Relaxed structures: Fm-3m CaO(100) on Pnma Ca2SiO4(100)

6 cells of CaO(100) on 2 of Ca2SiO4(100), with [011] along [010]; the film is strained by −0.2% and −0.5% in the plane and +0.4% along its normal. The learned potential PET-MAD placed the film on the substrate, for up to three pairs of terminations. DFT then relaxed up to 6 Å on each side of the interface, with the rest of the substrate held and the rest of the film rigid, and the same atoms of each slab alone.

The interface (80 Ca, 112 O and 16 Si atoms), relaxed in r2SCAN+rVV10:
208
Lattice="0 6.7451 0 -10.1446 0 0 0 0 53.76" pbc="T T F"
Ca -7.854 5.062 6.967
Ca -2.782 5.062 6.967
O -8.616 0.314 7.324
O -3.544 0.314 7.324
O -8.613 3.062 7.327
O -3.54 3.062 7.327
Si -8.037 1.687 8.023
Si -2.964 1.687 8.023
O -6.439 1.685 8.224
O -1.367 1.685 8.224
O -6.551 5.06 8.659
O -1.479 5.06 8.659
Ca -5.129 0.055 9.095
Ca -0.057 0.055 9.095
Ca -5.128 3.319 9.093
Ca -0.056 3.319 9.093
O -8.737 1.686 9.538
O -3.665 1.686 9.538
O -8.87 5.059 10.053
O -3.797 5.059 10.053
Si -7.254 5.059 10.181
Si -2.182 5.059 10.181
O -6.603 3.753 10.915
O -1.531 3.753 10.915
O -6.604 6.364 10.917
O -1.532 6.364 10.917
Ca -7.573 1.687 11.486
Ca -2.501 1.687 11.486
Ca -10.091 5.059 12.184
Ca -5.019 5.059 12.184
O -9.117 0.372 12.814
O -4.044 0.372 12.814
O -9.117 3 12.814
O -4.044 3 12.814
Si -9.779 1.686 13.553
O -6.332 1.686 13.595
Si -4.707 1.686 13.553
O -1.26 1.686 13.595
O -6.099 5.059 14.197
O -1.026 5.059 14.197
Ca -7.609 0 14.634
Ca -2.536 0 14.634
Ca -7.609 3.373 14.634
Ca -2.536 3.373 14.634
O -9.118 1.686 15.071
O -4.046 1.686 15.071
O -8.884 5.059 15.673
Si -5.438 5.059 15.715
O -3.812 5.059 15.673
Si -0.366 5.059 15.715
O -6.1 3.745 16.454
O -1.028 3.745 16.454
O -6.1 6.373 16.454
O -1.028 6.373 16.454
Ca -5.126 1.686 17.084
Ca -0.053 1.686 17.084
Ca -7.662 5.059 17.77
Ca -2.59 5.059 17.77
O -8.636 0.372 18.401
O -3.564 0.372 18.401
O -8.636 3 18.401
O -3.564 3 18.401
Si -7.974 1.686 19.139
Si -2.902 1.686 19.139
O -6.348 1.686 19.182
O -1.276 1.686 19.182
O -6.582 5.059 19.783
O -1.51 5.059 19.783
Ca -5.072 0 20.221
Ca 0 0 20.221
Ca -5.072 3.373 20.221
Ca 0 3.373 20.221
O -8.635 1.686 20.658
O -3.563 1.686 20.658
O -8.869 5.059 21.26
Si -7.243 5.059 21.302
O -3.796 5.059 21.26
Si -2.17 5.059 21.302
O -6.581 3.745 22.041
O -1.508 3.745 22.041
O -6.581 6.373 22.041
O -1.508 6.373 22.041
Ca -7.555 1.686 22.671
Ca -2.483 1.686 22.671
Ca -10.054 5.059 23.356
Ca -5.107 5.059 23.403
O -4.127 0.386 23.849
O -4.128 2.986 23.849
O -9.088 0.365 23.989
O -9.088 3.006 23.99
Si -4.741 1.686 24.635
Si -9.748 1.686 24.685
O -1.226 1.686 24.756
O -6.344 1.686 24.901
O -6.353 5.058 25.357
O -0.987 5.058 25.372
Ca -2.572 3.444 25.576
Ca -2.572 6.672 25.576
Ca -7.71 3.413 25.971
Ca -7.71 6.703 25.971
O -3.895 1.685 26.067
O -9.134 1.686 26.235
O -3.913 5.058 26.29
Si -5.446 5.058 26.762
Si -0.568 5.058 26.988
O -9.088 5.058 27.084
O -5.928 3.714 27.564
O -1.319 3.716 27.577
O -5.928 6.401 27.564
O -1.319 6.4 27.577
Ca -0.554 1.685 27.737
Ca -5.095 1.685 27.834
O -3.926 1.685 29.784
O -0.465 1.685 29.938
Ca -2.215 3.478 29.924
Ca -2.215 6.636 29.924
O -7.237 1.685 29.971
Ca -8.941 3.448 30.061
Ca -5.67 3.502 30.057
O -3.908 5.057 30.137
Ca -5.67 6.612 30.056
Ca -8.941 6.666 30.061
O -0.485 5.057 30.194
O -7.324 5.057 30.251
O -8.978 0.019 32.412
O -5.591 0.008 32.415
O -2.224 0.021 32.376
Ca -7.28 1.684 32.402
Ca -3.902 1.684 32.365
Ca -0.536 1.684 32.383
O -8.978 3.349 32.412
O -2.224 3.348 32.376
O -5.591 3.361 32.415
Ca -3.892 5.057 32.43
Ca -0.538 5.057 32.435
Ca -7.299 5.057 32.493
O -7.288 1.684 34.809
O -3.907 1.684 34.809
O -0.525 1.684 34.809
Ca -8.979 3.371 34.809
Ca -5.598 3.371 34.809
Ca -2.216 3.371 34.809
O -7.288 5.057 34.809
O -3.907 5.057 34.809
O -0.525 5.057 34.809
Ca -8.979 6.743 34.809
Ca -5.598 6.743 34.809
Ca -2.216 6.743 34.809
Ca -7.288 1.684 37.215
Ca -3.907 1.684 37.215
Ca -0.525 1.684 37.215
O -8.979 3.371 37.215
O -5.598 3.371 37.215
O -2.216 3.371 37.215
Ca -7.288 5.057 37.215
Ca -3.907 5.057 37.215
Ca -0.525 5.057 37.215
O -8.979 6.743 37.215
O -5.598 6.743 37.215
O -2.216 6.743 37.215
O -7.288 1.684 39.622
O -3.907 1.684 39.622
O -0.525 1.684 39.622
Ca -8.979 3.371 39.622
Ca -5.598 3.371 39.622
Ca -2.216 3.371 39.622
O -7.288 5.057 39.622
O -3.907 5.057 39.622
O -0.525 5.057 39.622
Ca -8.979 6.743 39.622
Ca -5.598 6.743 39.622
Ca -2.216 6.743 39.622
Ca -7.288 1.684 42.029
Ca -3.907 1.684 42.029
Ca -0.525 1.684 42.029
O -8.979 3.371 42.029
O -5.598 3.371 42.029
O -2.216 3.371 42.029
Ca -7.288 5.057 42.029
Ca -3.907 5.057 42.029
Ca -0.525 5.057 42.029
O -8.979 6.743 42.029
O -5.598 6.743 42.029
O -2.216 6.743 42.029
O -7.289 1.684 44.413
O -3.908 1.684 44.413
O -0.526 1.684 44.413
Ca -8.979 3.37 44.424
Ca -5.597 3.37 44.424
Ca -2.215 3.37 44.424
O -7.289 5.057 44.413
O -3.908 5.057 44.413
O -0.526 5.057 44.413
Ca -8.979 6.742 44.424
Ca -5.597 6.742 44.424
Ca -2.215 6.742 44.424
Ca -7.288 1.681 46.795
Ca -3.906 1.681 46.795
Ca -0.524 1.681 46.795
O -8.98 3.368 46.763
O -5.598 3.368 46.763
O -2.217 3.368 46.763
Ca -7.288 5.054 46.795
Ca -3.906 5.054 46.795
Ca -0.524 5.054 46.795
O -8.98 6.74 46.763
O -5.598 6.74 46.763
O -2.217 6.74 46.763

The strained slab of Fm-3m CaO(100) alone (48 Ca and 48 O atoms), relaxed in r2SCAN+rVV10:
96
Lattice="0 6.7451 0 -10.1446 0 0 0 0 30.24" pbc="T T F"
O -7.312 1.683 6.775
O -3.93 1.683 6.775
O -0.548 1.683 6.775
Ca -9.002 3.369 6.753
Ca -5.62 3.369 6.753
Ca -2.239 3.369 6.753
O -7.312 5.055 6.775
O -3.93 5.055 6.775
O -0.548 5.055 6.775
Ca -9.002 6.742 6.753
Ca -5.62 6.742 6.753
Ca -2.239 6.742 6.753
Ca -7.311 1.683 9.119
Ca -3.93 1.683 9.119
Ca -0.548 1.683 9.119
O -9.002 3.369 9.109
O -5.621 3.369 9.109
O -2.239 3.369 9.109
Ca -7.311 5.056 9.119
Ca -3.93 5.056 9.119
Ca -0.548 5.056 9.119
O -9.002 6.742 9.109
O -5.621 6.742 9.109
O -2.239 6.742 9.109
O -7.311 1.684 11.51
O -3.93 1.684 11.51
O -0.548 1.684 11.51
Ca -9.002 3.37 11.51
Ca -5.621 3.37 11.51
Ca -2.239 3.37 11.51
O -7.311 5.056 11.51
O -3.93 5.056 11.51
O -0.548 5.056 11.51
Ca -9.002 6.743 11.51
Ca -5.621 6.743 11.51
Ca -2.239 6.743 11.51
Ca -7.311 1.684 13.917
Ca -3.93 1.684 13.917
Ca -0.548 1.684 13.917
O -9.002 3.37 13.917
O -5.621 3.37 13.917
O -2.239 3.37 13.917
Ca -7.311 5.056 13.917
Ca -3.93 5.056 13.917
Ca -0.548 5.056 13.917
O -9.002 6.743 13.917
O -5.621 6.743 13.917
O -2.239 6.743 13.917
O -7.311 1.684 16.324
O -3.93 1.684 16.324
O -0.548 1.684 16.324
Ca -9.002 3.37 16.324
Ca -5.621 3.37 16.324
Ca -2.239 3.37 16.324
O -7.311 5.056 16.324
O -3.93 5.056 16.324
O -0.548 5.056 16.324
Ca -9.002 6.743 16.324
Ca -5.621 6.743 16.324
Ca -2.239 6.743 16.324
Ca -7.311 1.684 18.731
Ca -3.93 1.684 18.731
Ca -0.548 1.684 18.731
O -9.002 3.37 18.731
O -5.621 3.37 18.731
O -2.239 3.37 18.731
Ca -7.311 5.056 18.731
Ca -3.93 5.056 18.731
Ca -0.548 5.056 18.731
O -9.002 6.743 18.731
O -5.621 6.743 18.731
O -2.239 6.743 18.731
O -7.312 1.684 21.115
O -3.931 1.684 21.115
O -0.549 1.684 21.115
Ca -9.001 3.369 21.126
Ca -5.62 3.369 21.126
Ca -2.238 3.369 21.126
O -7.312 5.056 21.115
O -3.931 5.056 21.115
O -0.549 5.056 21.115
Ca -9.001 6.742 21.126
Ca -5.62 6.742 21.126
Ca -2.238 6.742 21.126
Ca -7.31 1.681 23.497
Ca -3.929 1.681 23.497
Ca -0.547 1.681 23.497
O -9.003 3.367 23.465
O -5.621 3.367 23.465
O -2.24 3.367 23.465
Ca -7.31 5.054 23.497
Ca -3.929 5.054 23.497
Ca -0.547 5.054 23.497
O -9.003 6.74 23.465
O -5.621 6.74 23.465
O -2.24 6.74 23.465
